Relaxed point defects in MgHg3Te4 (P-43m)

Each is one defect in a periodic cell, named by the atoms that it adds and removes. Nearby atoms may have rearranged, and its site needn't be the most stable one. Unless it was free, the lattice is the bulk crystal's, which may come from another functional.

Kr in place of one Te atom (Hg18KrMg6Te23, charge -4), relaxed in r2SCAN+rVV10:
48
Lattice="6.5039 -6.5039 6.5039 6.5039 -6.5039 -6.5039 6.5039 13.0078 0" pbc="T T T"
Te 8.284 1.38 -4.811
Te 11.289 4.753 -4.81
Hg 8.258 -2.688 -4.689
Hg 6.242 -4.905 -4.418
Hg 9.23 -5.535 -3.964
Hg 6.654 3.076 -3.303
Hg 12.874 -3.306 -3.112
Hg 13.153 3.338 -3.127
Hg 9.983 -0.229 -2.982
Hg 9.905 6.601 -3.004
Te 8.211 -7.862 -1.703
Te 14.663 -1.672 -1.569
Te 8.131 4.907 -1.586
Te 8.096 11.364 -1.59
Te 11.395 -5.064 -1.535
Te 5.09 -4.738 -1.519
Te 8.113 -1.745 -1.508
Te 11.53 1.629 -1.487
Te 5.09 1.696 -1.493
Hg 9.726 -9.516 -0.063
Mg 19.199 -0.13 -0.091
Hg 16.26 -3.435 0.005
Hg 9.833 -3.34 0.022
Mg 6.586 -0.062 0.015
Hg 9.77 3.284 0.038
Mg 13.032 -6.607 0.06
Mg 6.559 -6.496 0.069
Hg 3.384 -3.126 0.066
Mg 13.12 -0.038 0.089
Mg 6.518 6.448 0.128
Te 14.787 1.572 1.611
Te 8.112 1.668 1.633
Te 4.905 4.77 1.587
Te 8.137 8.15 1.609
Te 11.496 -8.273 1.726
Te 11.52 -1.662 1.651
Te 4.754 -1.332 1.724
Te 11.472 4.854 1.679
Te 8.139 -4.892 1.753
Hg 6.581 -2.895 3.112
Hg 10.106 -6.406 3.207
Hg 9.741 -0.019 3.163
Hg 13.147 3.127 3.28
Hg 9.748 6.506 3.256
Te 4.818 -4.782 4.793
Te 8.255 -1.518 4.934
Te 11.474 1.507 4.887
Kr 8.31 -4.806 5.781

Kr in place of one Te atom (Hg18KrMg6Te23, charge -2), loosely relaxed in r2SCAN+rVV10:
48
Lattice="6.5039 -6.5039 6.5039 6.5039 -6.5039 -6.5039 6.5039 13.0078 0" pbc="T T T"
Mg 12.898 6.385 -6.391
Te 8.191 1.595 -4.91
Te 11.651 -1.403 -4.765
Te 11.28 4.743 -4.771
Hg 5.988 -4.61 -4.581
Hg 8.354 -7.061 -4.515
Kr 9.165 -3.905 -4.215
Hg 6.509 3.127 -3.267
Hg 9.603 -0.129 -3.15
Hg 9.777 6.511 -3.078
Hg 12.934 -3.438 -3.02
Hg 13.007 3.209 -3.01
Te 8.127 -7.999 -1.572
Te 11.303 -5.122 -1.566
Te 5.031 -4.85 -1.615
Te 7.904 -1.713 -1.628
Te 14.563 -1.542 -1.613
Te 4.904 1.529 -1.551
Te 11.352 1.508 -1.504
Te 8.038 4.889 -1.537
Hg 3.855 3.836 -0.392
Hg 9.851 -3.14 -0.217
Hg 16.279 -3.203 -0.138
Hg 3.57 -3.019 -0.104
Hg 9.893 -9.521 -0.046
Hg 9.805 3.318 0.014
Mg 6.639 6.723 0.042
Mg 6.566 -0.064 0.141
Mg 13.034 0.009 0.143
Mg 12.949 6.481 0.072
Mg 12.926 -6.512 0.19
Te 8.144 -4.812 1.51
Te 14.783 1.61 1.578
Te 8.195 8.384 1.588
Te 11.388 -1.637 1.681
Te 8.119 1.665 1.667
Te 11.378 4.898 1.727
Te 4.83 -1.415 1.839
Te 11.505 -8.209 1.868
Hg 9.697 -6.47 3.1
Hg 6.444 -3.306 3.108
Hg 13.16 3.201 3.196
Hg 9.663 6.647 3.204
Hg 9.641 -0.058 3.293
Te 11.417 1.598 4.838
Te 8.096 -8.069 4.887
Te 11.406 8.094 4.901
Te 8.026 -1.655 4.986

Kr in place of one Te atom (Hg18KrMg6Te23), relaxed in r2SCAN+rVV10:
48
Lattice="6.5039 -6.5039 6.5039 6.5039 -6.5039 -6.5039 6.5039 13.0078 0" pbc="T T T"
Te 8.248 1.514 -4.879
Kr 9.435 -4.814 -4.843
Te 11.369 -1.45 -4.763
Te 11.159 4.872 -4.823
Hg 6.159 -4.548 -4.552
Hg 12.909 3.183 -3.448
Hg 9.772 6.605 -2.929
Hg 9.57 -0.022 -2.831
Hg 10.253 -7.017 -2.627
Te 7.769 -1.86 -1.867
Te 14.4 4.928 -1.653
Te 4.988 -4.653 -1.626
Te 14.484 -1.636 -1.638
Te 4.987 1.648 -1.637
Te 11.423 1.634 -1.555
Te 17.688 1.734 -1.631
Te 7.984 4.882 -1.604
Te 11.43 -4.805 -1.444
Hg 3.776 3.895 -0.529
Hg 16.195 -3.265 -0.102
Hg 3.222 -3.153 -0.058
Hg 9.538 -2.971 -0.078
Mg 6.585 -0.072 -0.059
Mg 6.395 -6.368 0.011
Mg 19.151 0.056 0.042
Hg 9.758 3.363 -0.036
Mg 6.486 6.559 0.043
Hg 9.656 -9.475 0.102
Mg 13.033 0.046 0.077
Mg 12.967 -6.503 0.153
Te 8.143 1.601 1.536
Te 8.216 -4.934 1.557
Te 4.968 -1.639 1.643
Te 11.349 -1.591 1.604
Te 11.39 4.942 1.638
Te 8.155 8.141 1.563
Te 14.692 1.633 1.673
Te 11.448 -8.149 1.773
Hg 13.069 -3.314 3.039
Hg 6.443 3.148 3.126
Hg 6.531 -3.489 3.185
Hg 13.092 3.319 3.241
Hg 9.776 -6.519 3.306
Hg 9.726 0.043 3.278
Hg 9.677 6.47 3.281
Te 7.971 -1.597 4.863
Te 11.423 1.643 4.871
Te 7.987 -7.922 5.03

Kr in place of one Te atom (Hg18KrMg6Te23, charge +2), relaxed in r2SCAN+rVV10:
48
Lattice="6.5039 -6.5039 6.5039 6.5039 -6.5039 -6.5039 6.5039 13.0078 0" pbc="T T T"
Kr 7.972 -5.079 -5.067
Te 11.411 -1.593 -4.804
Te 11.372 4.871 -4.823
Hg 9.731 0.118 -3.286
Hg 12.995 3.156 -3.272
Hg 6.52 3.258 -3.259
Hg 9.66 6.506 -3.28
Hg 10.176 -6.911 -2.83
Hg 6.088 -2.846 -2.819
Te 11.355 -11.329 -1.627
Te 11.437 -4.823 -1.572
Te 8.173 -1.557 -1.581
Te 14.614 -1.598 -1.602
Te 4.914 1.554 -1.632
Te 11.373 1.618 -1.584
Te 8.074 4.91 -1.595
Te 14.544 4.864 -1.613
Te 11.339 8.053 -1.594
Hg 3.651 3.675 -0.411
Mg 13.025 -6.464 0.035
Hg 16.273 -3.225 -0.016
Mg 6.545 0.03 0.044
Mg 12.953 -0.041 -0.022
Hg 16.143 3.199 0.039
Hg 9.77 3.331 -0.024
Mg 6.467 6.502 0.017
Mg 12.994 6.5 0.018
Hg 9.671 9.691 0.033
Hg 9.745 -3.24 0.066
Te 11.367 -8.126 1.543
Te 4.896 -1.649 1.544
Te 8.104 -4.91 1.584
Te 14.613 -4.846 1.586
Te 11.384 -1.613 1.643
Te 8.164 1.639 1.577
Te 14.538 1.568 1.599
Te 11.405 4.904 1.629
Te 8.092 8.066 1.624
Hg 9.742 -6.486 3.2
Hg 6.528 -3.29 3.201
Hg 9.761 0.049 3.239
Hg 6.615 3.226 3.227
Hg 12.985 3.227 3.245
Hg 9.756 6.496 3.262
Te 8.152 -8.144 4.855
Te 8.047 -1.573 4.853
Te 11.389 1.613 4.912
Mg 12.654 6.165 6.166

Kr in place of one Te atom (Hg18KrMg6Te23, charge -3, atomic moments summing to 0.6 μB), relaxed in r2SCAN+rVV10:
48
Lattice="6.5039 -6.5039 6.5039 6.5039 -6.5039 -6.5039 6.5039 13.0078 0" pbc="T T T"
Mg 12.904 6.41 -6.408
Te 8.14 1.461 -4.896
Te 11.303 4.755 -4.777
Kr 9.295 -3.772 -4.703
Hg 6.062 -4.558 -4.6
Hg 8.396 -6.963 -4.532
Te 11.801 -1.207 -4.411
Hg 9.792 6.519 -3.068
Hg 13.039 3.242 -3.042
Hg 12.919 -3.411 -2.932
Hg 9.603 -0.097 -2.948
Te 11.181 -5.14 -1.678
Te 7.894 -1.843 -1.676
Te 8.162 -8 -1.579
Te 5.026 -4.823 -1.625
Te 17.885 1.603 -1.603
Te 8.039 4.852 -1.596
Te 14.648 -1.633 -1.492
Te 4.845 1.556 -1.512
Te 11.366 1.601 -1.436
Hg 4.447 4.432 -0.635
Hg 9.791 -3.247 -0.14
Hg 9.836 -9.572 0.019
Mg 12.877 -6.532 0
Hg 16.297 -3.376 0.028
Hg 3.487 -3.132 -0.009
Mg 6.535 -0.108 -0.012
Mg 12.957 6.484 0.031
Mg 6.568 6.61 0.023
Mg 13.025 -0.025 0.127
Hg 9.721 3.323 0.094
Te 8.096 -4.875 1.592
Te 14.714 1.607 1.623
Te 8.009 1.66 1.625
Te 8.162 8.294 1.584
Te 11.363 -1.655 1.66
Te 11.361 4.933 1.715
Te 11.507 -8.17 1.793
Te 4.844 -1.435 1.762
Hg 9.76 -6.479 3.184
Hg 12.955 -3.468 3.207
Hg 6.472 -3.211 3.174
Hg 9.522 -0.086 3.232
Hg 13.068 3.229 3.238
Hg 9.637 6.6 3.277
Te 11.383 1.551 4.814
Te 14.594 4.905 4.909
Te 8.059 -1.71 5.016

Kr in place of one Te atom (Hg18KrMg6Te23, charge -1, atomic moments summing to 0.6 μB), loosely relaxed in r2SCAN+rVV10:
48
Lattice="6.5039 -6.5039 6.5039 6.5039 -6.5039 -6.5039 6.5039 13.0078 0" pbc="T T T"
Te 8.168 1.508 -4.897
Te 11.376 -1.442 -4.803
Te 11.208 4.844 -4.847
Hg 6.275 -4.535 -4.602
Kr 9.554 -4.915 -4.527
Hg 12.962 3.225 -3.319
Hg 9.781 6.563 -3.024
Hg 9.547 -0.04 -2.917
Hg 10.848 -7.282 -2.23
Te 7.757 -1.865 -1.914
Te 5.005 -4.729 -1.69
Te 14.455 5.021 -1.74
Te 14.515 -1.532 -1.639
Te 4.928 1.614 -1.608
Te 11.371 1.606 -1.568
Te 17.737 1.748 -1.628
Te 7.981 4.878 -1.625
Te 11.49 -4.553 -1.327
Hg 3.668 3.83 -0.482
Hg 3.276 -3.203 -0.129
Hg 16.111 -3.226 -0.06
Hg 9.54 -2.837 -0.074
Mg 6.575 -0.112 -0.089
Mg 19.2 0.046 0.025
Hg 9.733 3.336 -0.032
Mg 6.473 6.57 0.006
Mg 12.9 6.556 -0.029
Hg 9.581 -9.45 0.06
Mg 12.869 -6.501 0.087
Mg 12.979 0.052 0.093
Te 8.245 -4.954 1.465
Te 4.951 -1.655 1.539
Te 8.084 1.601 1.546
Te 8.115 8.183 1.528
Te 11.353 4.939 1.642
Te 11.307 -1.523 1.691
Te 14.653 1.639 1.667
Te 11.441 -8.19 1.766
Hg 6.481 -3.524 3.014
Hg 13.003 -3.337 3.074
Hg 9.757 -6.532 3.249
Hg 6.465 3.223 3.167
Hg 13.05 3.316 3.249
Hg 9.686 6.578 3.241
Hg 9.629 0.078 3.355
Te 7.907 -1.65 4.857
Te 11.364 1.679 4.9
Te 7.996 -7.944 5.004

Kr in place of one Te atom (Hg18KrMg6Te23, charge +1, atomic moments summing to 0.6 μB), loosely relaxed in r2SCAN+rVV10:
48
Lattice="6.5039 -6.5039 6.5039 6.5039 -6.5039 -6.5039 6.5039 13.0078 0" pbc="T T T"
Kr 8.386 -5.435 -5.411
Te 11.366 -1.51 -4.77
Te 11.336 4.924 -4.803
Hg 6.549 -3.357 -3.405
Hg 12.972 3.166 -3.33
Hg 9.663 0.097 -3.089
Hg 9.695 6.56 -3.107
Hg 10.174 -6.893 -2.752
Te 11.338 -11.305 -1.561
Te 4.888 -4.864 -1.568
Te 8.01 -1.569 -1.591
Te 14.564 -1.605 -1.598
Te 4.893 1.599 -1.612
Te 8.014 4.893 -1.594
Te 14.491 4.878 -1.619
Te 11.39 -4.748 -1.543
Te 11.386 1.672 -1.548
Hg 3.65 3.75 -0.396
Mg 12.973 -6.421 0.03
Hg 16.249 -3.19 0.01
Hg 9.661 -3.084 0.049
Mg 12.954 -0.012 -0.001
Hg 9.735 3.366 0.004
Mg 6.465 6.527 0.041
Mg 12.946 6.521 0.03
Hg 9.715 9.73 0.025
Mg 6.498 0.043 0.064
Hg 16.142 3.335 0.094
Te 11.371 -8.059 1.576
Te 8.138 -4.913 1.561
Te 14.649 -4.887 1.601
Te 4.9 -1.638 1.617
Te 14.616 1.537 1.593
Te 8.144 1.64 1.593
Te 8.119 8.077 1.63
Te 11.374 -1.576 1.669
Te 11.382 4.919 1.668
Hg 9.739 -6.503 3.244
Hg 6.529 -3.383 3.193
Hg 13.014 -3.284 3.184
Hg 12.978 3.15 3.169
Hg 6.542 3.232 3.189
Hg 9.717 0.048 3.295
Hg 9.744 6.516 3.331
Te 14.613 4.807 4.816
Te 7.989 -1.582 4.867
Te 11.373 1.632 4.931
Mg 12.645 6.142 6.151
